Relaxed structures from a DFT study of interstitial H in amorphous Ga2O3

They can include metastable forms and reference structures, such as a clean host or a free molecule. Learned potentials proposed many of the starting structures, and made any amorphous part.

A periodic cell (Ga72HO108, charge +1), relaxed in r2SCAN:
181
Lattice="12.8654 0 0 0 12.8654 0 0 0 12.8654" pbc="T T T"
O 12.596 11.925 0.002
Ga 12.108 3.444 0.073
O 2.222 9.607 0.072
O 5.05 11.18 0.13
Ga 10.726 6.157 0.229
O 6.427 7.088 0.307
Ga 5.855 4.309 0.392
Ga 6.887 11.184 0.372
O 3.525 0.894 0.523
Ga 7.002 1.311 0.583
O 12.176 9.127 0.552
O 1.702 6.383 0.693
Ga 7.97 6.525 0.999
O 8.51 2.224 1.116
Ga 2.43 2.278 1.122
Ga 2.194 8.117 1.099
O 9.785 10.068 1.087
Ga 11.347 11.145 1.127
Ga 5.302 8.197 1.207
O 2.703 4.117 1.319
Ga 10.228 1.522 1.444
Ga 4.413 12.382 1.362
O 0.738 1.695 1.509
O 12.776 4.226 1.589
O 5.918 0.578 1.897
O 10.432 12.646 1.885
O 10.993 6.246 2.016
O 3.73 7.757 2.008
O 7.636 11.501 2.089
O 5.492 4.135 2.204
Ga 1.436 5.361 2.239
O 6.074 9.518 2.18
Ga 12.251 8.829 2.383
O 8.374 5.592 2.528
Ga 8.471 9.898 2.477
O 8.366 8.071 2.581
O 1.163 8.394 2.691
O 10.539 2.81 2.754
O 12.197 10.699 2.752
Ga 11.564 4.606 2.921
O 3.867 11.498 2.869
O 2.807 2.304 3.088
Ga 3.819 3.899 3.053
O 5.88 6.747 3.086
Ga 1.005 1.75 3.327
Ga 6.808 4.964 3.327
O 2.985 5.534 3.441
Ga 9.871 6.802 3.432
Ga 6.818 12.788 3.415
Ga 9.849 12.333 3.647
O 0.27 5.501 3.709
Ga 4.148 7.028 3.736
O 11.166 8.26 3.749
O 8.521 0.729 3.779
Ga 5.287 9.977 3.773
O 1.168 0.041 3.932
Ga 9.092 2.576 3.946
O 7.413 3.258 3.877
O 9.392 10.585 3.972
Ga 7.291 7.466 4.178
Ga 2.735 12.005 4.174
O 10.463 5.124 4.293
O 3.831 8.922 4.318
Ga 1.981 8.962 4.257
Ga 12.721 11.558 4.33
O 11.344 0.058 4.535
O 6.13 11.432 4.554
O 5.75 0.986 4.678
O 0.012 2.504 4.704
O 4.57 3.746 4.806
O 1.558 10.645 4.782
O 9.039 7.526 4.968
O 6.409 8.853 4.964
Ga 10.38 9.406 5.039
Ga 6.09 2.685 5.062
O 6.996 5.741 5.053
Ga 0.638 6.188 5.382
O 9.992 2.71 5.544
O 1.682 7.677 5.522
Ga 11.441 1.576 5.627
O 4.172 6.61 5.624
O 11.869 10.452 5.626
O 3.57 12.232 5.809
Ga 5.423 12.502 5.946
Ga 10.75 4.648 6.038
O 1.787 4.758 5.995
Ga 3.673 4.885 5.964
Ga 0.822 3.243 6.238
O 12.006 6.278 6.474
O 6.823 3.272 6.597
Ga 7.568 4.986 6.604
O 9.716 9.148 6.718
Ga 3.246 7.748 6.787
Ga 6.379 8.825 6.769
O 11.994 3.57 6.94
O 9.322 5.429 6.861
Ga 9.267 7.303 6.887
O 1.571 1.846 7.093
Ga 2.574 11.342 7.111
O 8.888 11.876 7.062
O 3.017 9.553 7.243
O 11.661 0.693 7.262
O 6.303 0.118 7.43
Ga 12.493 10.397 7.353
O 7.517 7.59 7.501
O 6.004 10.431 7.529
O 0.859 11.778 7.597
O 4.108 4.552 7.707
O 4.977 8.057 7.842
O 0.21 8.745 7.877
Ga 10.183 12.683 7.954
O 4.636 2.024 8.136
Ga 5.744 3.581 8.139
Ga 7.431 11.567 8.129
O 2.364 6.889 8.226
Ga 2.881 2.334 8.302
O 6.758 5.176 8.255
Ga 12.099 7.04 8.267
Ga 0.306 0.713 8.523
O 10.329 7.561 8.556
Ga 9.771 9.344 8.582
O 11.018 10.8 8.574
O 3.695 11.695 8.557
Ga 4.393 9.857 8.698
Ga 11.654 3.707 8.828
Ga 6.148 6.818 8.783
O 9.887 3.816 9.045
Ga 5.944 0.906 9.107
Ga 1.632 8.417 9.142
O 12.389 5.376 9.167
Ga 3.136 5.457 9.245
O 8.217 10.031 9.241
O 9.557 0.863 9.307
O 6.88 2.539 9.267
O 2.308 3.724 9.355
O 2.051 1.036 9.48
O 12.703 2.359 9.453
Ga 8.726 2.556 9.458
O 7.227 12.51 9.777
O 4.76 6.106 9.897
O 3.006 9.25 9.951
O 12.331 12.635 9.965
O 0.253 7.605 10.082
Ga 3.172 12.565 10.058
O 5.308 10.209 10.334
O 6.731 7.631 10.383
Ga 11.411 11.03 10.429
O 4.665 0.717 10.549
Ga 6.962 9.457 10.484
Ga 1.316 2.711 10.66
Ga 0.332 5.796 10.808
Ga 8.657 0.177 10.921
O 2.204 5.833 10.92
O 0.119 10.085 10.871
O 10.524 9.297 10.997
O 8.645 2.158 11.297
Ga 5.336 6.894 11.519
O 2.712 11.568 11.486
O 10.273 12.168 11.492
O 0.331 4.05 11.62
Ga 12.211 8.49 11.574
Ga 3.84 9.954 11.641
Ga 11.914 0.462 11.659
O 0.753 1.275 11.827
Ga 4.294 1.817 11.927
O 2.853 2.977 11.95
O 12.063 6.675 12.041
O 7.658 9.817 12.188
Ga 1.129 10.89 12.192
O 4.47 8.346 12.336
O 4.612 5.335 12.434
Ga 9.372 9.121 12.435
Ga 2.784 5.043 12.492
O 7.553 12.751 12.46
O 5.841 2.536 12.628
Ga 8.832 3.463 12.556
O 10.436 4.366 12.723
H 0.804 1.288 12.813
O 11.196 1.828 12.77
O 9.293 7.284 12.791
O 7.594 4.781 12.855

A periodic cell (Ga72HO108, charge +1), relaxed in HSE06:
181
Lattice="12.8654 0 0 0 12.8654 0 0 0 12.8654" pbc="T T T"
O 7.588 4.784 0.015
Ga 12.09 3.458 0.055
O 2.217 9.593 0.063
O 5.058 11.189 0.129
Ga 10.711 6.161 0.224
O 6.411 7.084 0.317
Ga 5.853 4.309 0.404
Ga 6.888 11.186 0.369
O 3.541 0.901 0.532
Ga 7.003 1.31 0.585
O 12.189 9.129 0.56
O 1.703 6.378 0.696
Ga 7.957 6.551 1.016
O 8.513 2.219 1.106
Ga 2.433 2.275 1.125
Ga 2.185 8.114 1.105
O 9.802 10.078 1.082
Ga 11.36 11.153 1.131
Ga 5.283 8.204 1.199
O 2.7 4.114 1.318
Ga 10.23 1.527 1.438
Ga 4.42 12.38 1.364
O 0.754 1.682 1.517
O 12.769 4.213 1.578
O 5.932 0.563 1.898
O 10.444 12.656 1.886
O 10.974 6.229 2.011
O 3.721 7.742 1.999
O 7.633 11.48 2.088
O 5.491 4.139 2.214
Ga 1.437 5.348 2.23
O 6.041 9.517 2.174
Ga 12.256 8.84 2.386
O 8.361 5.619 2.542
Ga 8.506 9.906 2.474
O 8.353 8.09 2.579
O 1.162 8.4 2.695
O 10.529 2.809 2.751
O 12.198 10.704 2.756
Ga 11.564 4.604 2.908
O 3.859 11.511 2.867
O 2.807 2.312 3.088
Ga 3.819 3.899 3.059
O 5.876 6.744 3.095
Ga 1.017 1.739 3.331
Ga 6.805 4.968 3.335
O 2.984 5.529 3.434
Ga 9.868 6.789 3.433
Ga 6.825 12.776 3.416
Ga 9.864 12.342 3.642
O 0.274 5.491 3.696
Ga 4.144 7.021 3.731
O 11.151 8.266 3.732
O 8.526 0.722 3.773
Ga 5.289 9.965 3.774
O 1.174 0.034 3.939
Ga 9.093 2.569 3.948
O 7.421 3.265 3.882
O 9.412 10.597 3.966
Ga 7.287 7.468 4.172
Ga 2.736 11.996 4.177
O 10.478 5.12 4.29
O 3.829 8.911 4.3
Ga 1.984 8.954 4.261
Ga 12.731 11.553 4.334
O 11.351 0.045 4.547
O 6.114 11.434 4.55
O 5.775 0.989 4.682
O 0.026 2.483 4.714
O 4.566 3.742 4.81
O 1.562 10.638 4.769
O 9.031 7.504 4.956
O 6.406 8.849 4.969
Ga 10.398 9.418 5.027
Ga 6.092 2.692 5.056
O 6.985 5.743 5.057
Ga 0.646 6.176 5.37
O 10.005 2.7 5.535
O 1.677 7.671 5.521
Ga 11.448 1.567 5.624
O 4.15 6.607 5.622
O 11.888 10.438 5.632
O 3.569 12.231 5.81
Ga 5.418 12.513 5.937
O 1.787 4.746 5.985
Ga 10.754 4.652 6.033
Ga 3.672 4.881 5.968
Ga 0.821 3.237 6.243
O 12.018 6.273 6.463
O 6.817 3.28 6.591
Ga 7.564 4.991 6.603
O 9.684 9.154 6.678
O 9.32 5.428 6.849
Ga 3.242 7.744 6.792
Ga 6.377 8.816 6.771
O 11.996 3.582 6.937
Ga 9.256 7.303 6.871
O 1.573 1.853 7.108
Ga 2.585 11.339 7.119
O 8.893 11.871 7.107
O 3.041 9.555 7.227
O 11.663 0.696 7.265
O 6.281 0.097 7.438
Ga 12.509 10.39 7.362
O 7.517 7.587 7.501
O 6.016 10.409 7.552
O 0.867 11.77 7.593
O 4.108 4.552 7.708
O 4.981 8.046 7.841
O 0.22 8.736 7.89
Ga 10.188 12.7 7.971
O 4.637 2.029 8.14
Ga 5.743 3.583 8.131
Ga 7.421 11.566 8.145
O 6.749 5.179 8.248
O 2.373 6.886 8.236
Ga 12.095 7.046 8.248
Ga 2.883 2.323 8.318
Ga 0.307 0.719 8.527
O 10.336 7.594 8.514
Ga 9.754 9.372 8.527
O 11.029 10.791 8.571
O 3.692 11.684 8.567
Ga 4.401 9.851 8.694
Ga 11.662 3.723 8.824
Ga 6.145 6.815 8.788
Ga 5.946 0.916 9.105
O 9.899 3.817 9.056
O 12.386 5.398 9.163
Ga 1.635 8.397 9.159
O 9.548 0.879 9.31
O 6.886 2.544 9.251
Ga 3.141 5.451 9.252
O 8.22 10.029 9.251
O 12.716 2.373 9.438
O 2.328 3.713 9.37
O 2.049 1.025 9.484
Ga 8.728 2.571 9.463
O 7.227 12.526 9.779
O 4.76 6.103 9.903
O 3.006 9.25 9.939
O 12.315 12.644 9.957
O 0.261 7.614 10.107
Ga 3.178 12.562 10.063
O 5.31 10.189 10.333
O 6.727 7.624 10.386
Ga 11.406 11.027 10.429
O 4.657 0.735 10.543
Ga 6.966 9.446 10.487
Ga 1.31 2.72 10.663
Ga 0.325 5.806 10.811
Ga 8.654 0.191 10.923
O 2.197 5.816 10.923
O 0.114 10.094 10.876
O 10.534 9.305 11.022
O 8.634 2.173 11.297
Ga 5.336 6.889 11.523
O 2.714 11.556 11.482
O 10.273 12.18 11.478
O 0.311 4.055 11.604
Ga 12.209 8.498 11.584
Ga 3.835 9.942 11.626
Ga 11.911 0.459 11.658
O 0.736 1.292 11.831
Ga 4.293 1.821 11.933
O 2.847 2.971 11.961
O 12.048 6.681 12.041
O 7.663 9.82 12.188
Ga 1.131 10.883 12.191
O 4.469 8.344 12.327
O 4.614 5.325 12.432
Ga 9.374 9.128 12.438
Ga 2.787 5.042 12.495
O 7.559 12.753 12.463
O 5.838 2.535 12.641
Ga 8.82 3.471 12.56
O 10.422 4.372 12.715
H 0.787 1.309 12.814
O 11.198 1.832 12.77
O 9.284 7.294 12.807
O 12.598 11.921 12.859

A periodic cell (Ga72HO108, charge -1), relaxed in r2SCAN:
181
Lattice="12.8654 0 0 0 12.8654 0 0 0 12.8654" pbc="T T T"
O 7.638 4.773 0.003
O 2.201 9.536 0.016
Ga 10.698 6.209 0.146
O 12.759 12.058 0.053
O 4.993 11.205 0.176
O 6.467 7.146 0.309
Ga 5.896 4.273 0.36
Ga 6.826 11.21 0.431
O 3.418 0.971 0.535
O 12.129 9.297 0.459
O 1.785 6.286 0.57
Ga 7.008 1.361 0.762
Ga 1.932 2.044 0.972
Ga 7.967 6.476 1.002
Ga 2.215 8.017 1.012
Ga 11.302 11.209 0.967
O 2.57 3.826 1.058
O 9.755 10.075 1.093
Ga 5.287 8.159 1.243
O 12.78 4.144 1.424
Ga 4.33 12.451 1.369
O 8.355 2.384 1.471
Ga 11.449 1.455 1.703
O 10.524 12.738 1.802
O 10.975 6.236 1.939
O 5.846 0.569 1.997
O 0.425 1.449 1.992
Ga 1.474 5.187 2.046
O 3.697 7.761 2.054
O 5.509 4.059 2.156
O 6.044 9.484 2.214
O 7.597 11.466 2.151
Ga 12.247 8.949 2.308
Ga 8.47 9.877 2.49
O 8.333 5.58 2.566
O 8.372 8.053 2.618
O 1.128 8.377 2.554
O 10.692 2.843 2.658
O 12.2 10.793 2.672
Ga 11.602 4.614 2.812
O 3.764 11.525 2.84
Ga 3.841 3.716 2.949
O 2.722 2.232 3.042
O 5.863 6.694 3.094
O 3.012 5.363 3.189
Ga 6.752 4.907 3.364
Ga 9.925 6.833 3.411
Ga 9.018 2.491 3.513
Ga 9.842 12.337 3.515
Ga 6.759 12.731 3.493
O 0.33 5.423 3.552
Ga 1.095 1.742 3.701
Ga 4.106 6.85 3.707
O 11.175 8.322 3.671
O 8.478 0.664 3.767
Ga 5.294 9.868 3.832
O 7.421 3.261 3.971
O 9.406 10.598 3.96
Ga 1.988 8.88 4.124
O 10.538 5.187 4.215
Ga 7.324 7.41 4.179
Ga 2.732 11.915 4.243
O 1.197 0.043 4.309
Ga 12.706 11.548 4.317
O 11.332 0.095 4.432
O 3.835 8.838 4.393
O 6.041 11.373 4.602
O 4.687 3.766 4.677
O 1.516 10.538 4.655
O 5.792 0.914 4.849
O 12.81 2.554 4.858
O 9.108 7.582 4.989
O 6.459 8.808 4.976
Ga 6.124 2.642 5.137
O 7.025 5.75 5.083
Ga 10.352 9.391 5.052
O 9.941 2.711 5.295
Ga 0.627 6.116 5.251
O 1.649 7.627 5.405
O 4.033 6.414 5.545
Ga 11.334 1.549 5.613
O 11.828 10.492 5.616
Ga 10.605 4.495 5.899
O 3.556 12.109 5.886
Ga 3.653 4.616 6.031
O 1.718 4.716 5.963
Ga 5.415 12.386 6.093
O 12.003 6.302 6.332
Ga 0.704 3.283 6.442
H 3.309 2.824 6.475
O 6.759 3.302 6.691
Ga 7.548 4.993 6.656
Ga 3.234 7.687 6.664
O 9.327 5.409 6.829
Ga 6.403 8.838 6.781
O 9.819 9.171 6.807
Ga 9.296 7.313 6.907
O 11.837 3.624 7.029
O 8.763 11.976 7.113
O 1.292 1.729 7.184
Ga 2.486 11.3 7.187
O 11.531 0.714 7.286
O 2.893 9.481 7.301
Ga 12.382 10.412 7.37
O 7.533 7.594 7.496
O 5.96 10.472 7.475
O 6.165 0.127 7.623
O 0.776 11.748 7.649
O 4.35 4.79 7.732
O 4.978 8.056 7.786
O 0.127 8.747 7.877
Ga 10.07 12.731 8.021
Ga 2.92 2.368 8.053
O 2.367 6.903 8.146
Ga 12.086 7.037 8.059
Ga 7.376 11.595 8.243
Ga 5.825 3.638 8.325
O 6.914 5.194 8.389
Ga 0.256 0.83 8.535
O 4.664 2.195 8.597
O 10.34 7.508 8.563
O 10.971 10.9 8.648
O 3.622 11.662 8.6
Ga 4.366 9.838 8.702
Ga 6.155 6.817 8.794
Ga 9.812 9.306 8.759
O 2.16 3.836 8.948
Ga 11.65 3.839 8.918
Ga 1.687 8.446 9.026
Ga 3.184 5.475 9.144
O 12.431 5.526 9.116
O 8.166 10.002 9.213
Ga 5.985 0.957 9.32
O 9.916 3.875 9.315
O 7.017 2.541 9.395
O 9.638 0.835 9.505
O 2.101 1.129 9.486
O 12.682 2.444 9.545
Ga 8.83 2.55 9.728
O 4.792 6.137 9.923
O 7.288 12.515 9.909
O 3.035 9.226 9.957
Ga 3.18 12.627 10.083
O 12.453 12.79 10.129
O 0.434 7.761 10.195
O 5.303 10.233 10.323
O 6.738 7.665 10.391
Ga 1.496 2.867 10.488
Ga 6.947 9.483 10.514
Ga 11.395 11.255 10.476
O 4.72 0.583 10.727
Ga 0.434 5.965 10.744
O 2.306 5.847 10.808
O 10.429 9.217 10.884
O 0.01 10.214 10.871
Ga 8.711 0.129 11.131
O 3.205 3.234 11.384
O 0.408 4.214 11.443
Ga 5.352 6.916 11.54
Ga 12.165 8.562 11.48
O 2.675 11.563 11.473
O 8.718 2.095 11.551
Ga 3.829 9.962 11.636
O 10.173 11.913 11.669
Ga 12.532 0.709 11.784
Ga 4.266 1.866 11.943
O 12.051 6.75 11.995
O 1.125 1.773 12.114
O 7.619 9.869 12.211
Ga 1.122 10.842 12.194
Ga 2.871 4.924 12.326
O 4.47 8.362 12.367
Ga 9.344 9.175 12.4
O 4.657 5.397 12.525
O 10.423 4.407 12.649
O 7.523 12.792 12.614
O 11.401 1.865 12.74
O 5.846 2.498 12.662
Ga 12.113 3.593 12.66
O 9.259 7.33 12.805
Ga 8.889 3.38 12.853

A periodic cell (Ga72HO108, charge -1), relaxed in HSE06:
181
Lattice="12.8654 0 0 0 12.8654 0 0 0 12.8654" pbc="T T T"
O 7.633 4.785 0.045
O 2.207 9.541 0.019
Ga 10.673 6.206 0.149
O 12.762 12.052 0.051
O 4.999 11.217 0.166
O 6.445 7.143 0.325
Ga 5.893 4.28 0.381
Ga 6.828 11.216 0.418
O 3.42 0.983 0.526
O 12.153 9.29 0.49
O 1.777 6.293 0.576
Ga 7.009 1.359 0.744
Ga 1.931 2.052 0.957
Ga 7.954 6.515 1.028
Ga 2.211 8.023 1.018
Ga 11.352 11.191 1.009
O 2.553 3.831 1.054
O 9.784 10.091 1.081
Ga 5.266 8.178 1.235
O 12.772 4.142 1.422
Ga 4.328 12.457 1.355
O 8.354 2.378 1.458
Ga 11.457 1.458 1.696
O 10.568 12.728 1.825
O 10.955 6.218 1.942
O 5.86 0.551 1.976
O 0.431 1.46 1.986
Ga 1.474 5.187 2.043
O 3.693 7.738 2.042
O 7.598 11.444 2.138
O 5.504 4.066 2.174
O 6.008 9.493 2.211
Ga 12.264 8.931 2.331
Ga 8.513 9.886 2.478
O 8.324 5.62 2.593
O 8.358 8.077 2.613
O 1.143 8.38 2.574
O 10.691 2.831 2.66
O 12.221 10.772 2.702
Ga 11.606 4.613 2.809
O 3.731 11.562 2.818
O 2.716 2.245 3.043
Ga 3.84 3.718 2.971
O 5.861 6.694 3.109
O 3.01 5.359 3.19
Ga 6.751 4.919 3.374
Ga 9.92 6.808 3.419
Ga 9.013 2.475 3.49
O 0.332 5.427 3.545
Ga 9.862 12.336 3.524
Ga 6.767 12.717 3.469
O 8.485 0.65 3.743
Ga 1.098 1.737 3.694
Ga 4.105 6.847 3.707
O 11.163 8.311 3.664
Ga 5.315 9.847 3.847
O 7.437 3.273 3.963
O 9.431 10.598 3.954
Ga 2.004 8.886 4.14
O 10.552 5.168 4.221
Ga 7.325 7.412 4.174
Ga 2.731 11.929 4.235
O 1.191 0.039 4.299
Ga 12.721 11.531 4.344
O 3.846 8.827 4.371
O 11.336 0.059 4.47
O 6.02 11.384 4.59
O 4.679 3.758 4.694
O 1.538 10.544 4.665
O 5.818 0.932 4.819
O 12.813 2.535 4.863
O 9.105 7.56 4.976
O 6.475 8.809 4.991
Ga 10.367 9.386 5.047
Ga 6.136 2.658 5.125
O 7.012 5.755 5.09
Ga 0.627 6.126 5.244
O 9.943 2.673 5.29
O 1.655 7.633 5.413
O 4.014 6.413 5.547
Ga 11.347 1.529 5.613
O 11.858 10.449 5.633
Ga 10.562 4.438 5.885
O 3.555 12.137 5.875
Ga 3.638 4.62 6.037
O 1.704 4.722 5.962
Ga 5.404 12.434 6.053
O 12.014 6.347 6.318
Ga 0.694 3.288 6.436
H 3.268 2.832 6.459
O 6.763 3.313 6.679
Ga 7.532 5.013 6.665
Ga 3.236 7.683 6.682
O 9.319 5.396 6.813
Ga 6.408 8.808 6.795
O 9.787 9.165 6.778
Ga 9.297 7.3 6.891
O 11.835 3.656 7.024
O 8.773 11.96 7.133
O 1.278 1.745 7.194
Ga 2.509 11.297 7.179
O 11.531 0.718 7.294
O 2.955 9.492 7.27
Ga 12.414 10.399 7.389
O 7.541 7.564 7.495
O 5.981 10.424 7.518
O 6.161 0.097 7.598
O 0.798 11.735 7.634
O 4.336 4.775 7.739
O 4.988 8.024 7.79
O 0.146 8.74 7.937
Ga 12.086 7.041 8.033
Ga 10.068 12.743 8.025
Ga 2.906 2.375 8.054
O 2.375 6.908 8.168
Ga 7.371 11.577 8.237
Ga 5.815 3.625 8.303
O 6.893 5.184 8.391
Ga 0.249 0.852 8.547
O 4.661 2.17 8.537
O 10.348 7.529 8.533
O 10.984 10.886 8.639
O 3.629 11.666 8.597
Ga 9.807 9.318 8.713
Ga 4.385 9.844 8.692
Ga 6.146 6.804 8.809
Ga 11.649 3.868 8.916
O 2.164 3.833 8.962
O 12.429 5.56 9.124
Ga 1.695 8.42 9.08
Ga 3.182 5.468 9.158
O 8.18 9.994 9.227
Ga 5.98 0.949 9.288
O 9.917 3.883 9.316
O 7.002 2.537 9.374
O 9.608 0.862 9.482
O 2.09 1.13 9.486
O 12.677 2.466 9.534
Ga 8.814 2.571 9.718
O 4.783 6.132 9.937
O 3.049 9.244 9.941
O 7.276 12.519 9.886
Ga 3.178 12.632 10.072
O 12.435 12.8 10.125
O 0.492 7.776 10.295
O 5.313 10.219 10.324
O 6.731 7.654 10.398
Ga 1.484 2.874 10.494
Ga 6.954 9.469 10.515
Ga 11.385 11.246 10.473
O 4.709 0.61 10.701
O 2.295 5.819 10.817
Ga 0.424 5.971 10.767
O 10.447 9.219 10.908
O 0.002 10.226 10.889
Ga 8.697 0.14 11.103
O 3.192 3.227 11.395
O 0.376 4.212 11.435
O 8.697 2.115 11.538
Ga 5.348 6.913 11.549
Ga 12.167 8.569 11.513
O 2.682 11.562 11.46
Ga 3.839 9.966 11.624
O 10.149 11.93 11.619
Ga 12.523 0.702 11.785
Ga 4.27 1.873 11.938
O 12.018 6.749 11.998
O 1.111 1.772 12.109
O 7.625 9.867 12.211
Ga 1.135 10.844 12.188
Ga 2.874 4.921 12.333
O 4.47 8.368 12.358
Ga 9.351 9.187 12.399
O 4.658 5.388 12.525
O 7.522 12.795 12.597
O 11.402 1.863 12.74
O 5.841 2.508 12.674
Ga 12.097 3.596 12.662
O 10.409 4.405 12.655
Ga 8.872 3.39 12.846
O 9.249 7.345 12.826

A periodic cell (Ga72HO108, charge -1), relaxed in r2SCAN:
181
Lattice="12.8654 0 0 0 12.8654 0 0 0 12.8654" pbc="T T T"
Ga 8.806 3.411 0.011
O 2.206 9.565 0.016
O 7.502 4.743 0.076
O 12.739 12.05 0.076
Ga 10.664 6.24 0.196
O 4.96 11.277 0.196
O 6.441 7.141 0.263
Ga 6.794 11.242 0.433
O 3.322 0.896 0.491
Ga 5.767 4.228 0.502
O 1.772 6.281 0.638
O 12.193 9.259 0.562
Ga 7.005 1.335 0.741
Ga 1.814 2.008 0.666
Ga 7.913 6.469 1.014
Ga 2.2 8.051 1.034
O 9.798 10.09 1.11
Ga 11.413 11.143 1.091
O 2.473 3.747 1.179
Ga 5.297 8.216 1.171
O 12.7 4.214 1.419
O 8.327 2.373 1.478
Ga 4.256 12.46 1.552
Ga 11.585 1.455 1.795
O 10.641 12.73 1.828
O 5.907 0.49 1.965
O 0.58 1.55 2.002
O 10.951 6.269 1.984
O 3.728 7.779 1.982
Ga 1.426 5.193 2.115
O 7.668 11.476 2.11
O 6.126 9.488 2.154
O 5.308 4.002 2.295
Ga 12.279 8.889 2.4
Ga 8.455 9.854 2.48
O 8.284 5.54 2.559
O 8.377 8.027 2.586
O 1.17 8.373 2.627
O 10.703 2.817 2.7
O 12.261 10.742 2.775
O 3.793 11.099 2.825
Ga 11.572 4.61 2.851
O 5.845 6.682 3.031
Ga 3.535 3.612 3.139
O 3.583 0.736 3.179
Ga 6.686 4.879 3.331
O 2.977 5.421 3.274
Ga 9.87 6.822 3.429
Ga 8.988 2.477 3.476
Ga 9.873 12.33 3.483
Ga 6.838 12.694 3.46
O 0.283 5.45 3.6
H 4.387 0.961 3.697
Ga 1.461 1.959 3.683
Ga 4.1 6.913 3.667
O 11.162 8.301 3.743
Ga 5.189 9.943 3.691
O 8.512 0.653 3.76
O 9.425 10.602 3.93
O 7.383 3.245 3.961
Ga 7.249 7.392 4.15
Ga 2.834 12.072 4.125
O 1.233 0.161 4.243
O 10.494 5.164 4.234
Ga 2.012 8.984 4.177
O 11.338 0.059 4.44
O 3.84 8.789 4.362
Ga 12.812 11.642 4.351
O 6.095 11.357 4.541
O 1.605 10.655 4.74
O 5.805 0.901 4.795
O 12.833 2.551 4.81
O 4.467 3.563 4.878
O 6.4 8.817 4.904
O 8.98 7.435 4.957
Ga 10.464 9.507 5.019
Ga 6.099 2.626 5.149
O 6.859 5.705 5.059
O 9.909 2.649 5.303
Ga 0.596 6.196 5.274
O 1.646 7.691 5.44
Ga 11.389 1.554 5.515
O 4.09 6.515 5.568
O 11.915 10.53 5.652
O 3.642 12.142 5.821
Ga 10.492 4.399 5.877
O 1.717 4.783 6.005
Ga 3.616 4.803 5.975
Ga 5.489 12.316 6.073
Ga 0.675 3.323 6.348
O 11.987 6.448 6.333
Ga 7.496 5.002 6.6
O 9.679 9.193 6.628
O 6.791 3.275 6.679
Ga 3.211 7.759 6.673
Ga 6.395 8.877 6.702
O 9.275 5.378 6.829
Ga 9.265 7.294 6.827
O 11.835 3.721 6.989
O 1.509 1.897 7.117
Ga 2.538 11.342 7.059
O 11.611 0.768 7.231
O 8.879 11.95 7.151
O 2.932 9.537 7.265
O 6.001 10.54 7.383
Ga 12.479 10.467 7.402
O 6.288 0.17 7.546
O 7.519 7.638 7.47
O 0.848 11.832 7.615
O 4.137 4.598 7.715
O 4.988 8.129 7.789
O 0.172 8.797 7.947
Ga 10.121 0.005 8
Ga 12.069 7.111 8.057
Ga 5.751 3.631 8.229
O 2.384 6.942 8.185
Ga 7.426 11.63 8.223
O 4.633 2.096 8.281
Ga 2.869 2.388 8.288
O 6.759 5.234 8.279
Ga 0.285 0.824 8.496
O 10.312 7.631 8.469
Ga 9.741 9.424 8.488
O 3.653 11.703 8.529
O 11.001 10.87 8.602
Ga 4.365 9.88 8.681
Ga 6.139 6.887 8.767
Ga 11.611 3.905 8.87
O 2.146 3.846 9.138
O 12.395 5.595 9.123
Ga 1.686 8.462 9.112
Ga 5.978 0.965 9.231
Ga 3.128 5.502 9.204
O 8.17 10.045 9.199
O 9.877 3.97 9.302
O 9.578 0.999 9.417
O 12.649 2.474 9.406
O 6.896 2.615 9.393
O 2.042 1.104 9.485
Ga 8.737 2.678 9.69
O 4.766 6.134 9.894
O 7.298 12.575 9.877
O 3.054 9.282 9.951
Ga 3.168 12.608 10.025
O 12.387 12.772 10.026
O 0.458 7.781 10.29
O 5.331 10.288 10.288
O 6.719 7.674 10.373
Ga 11.374 11.165 10.448
Ga 6.954 9.491 10.507
O 4.673 0.682 10.605
Ga 1.308 2.849 10.551
Ga 0.377 5.976 10.784
O 2.254 5.828 10.886
O 0.052 10.234 10.895
O 10.489 9.358 11.026
Ga 8.705 0.245 11.082
O 0.248 4.206 11.443
O 2.699 11.591 11.443
O 8.65 2.182 11.51
Ga 5.334 6.886 11.529
O 3.009 3.114 11.588
Ga 12.197 8.6 11.574
Ga 3.865 10.024 11.649
O 10.332 12.239 11.575
Ga 12.135 0.596 11.742
O 0.852 1.66 11.985
Ga 4.241 1.8 11.981
O 12.005 6.772 12.027
O 7.624 9.9 12.202
Ga 1.154 10.908 12.196
O 4.494 8.395 12.301
Ga 2.813 4.911 12.415
O 4.607 5.353 12.526
Ga 9.329 9.171 12.452
O 7.55 12.799 12.569
O 5.784 2.473 12.718
Ga 11.98 3.604 12.701
O 10.318 4.455 12.676
O 11.29 1.887 12.846
O 9.21 7.326 12.803
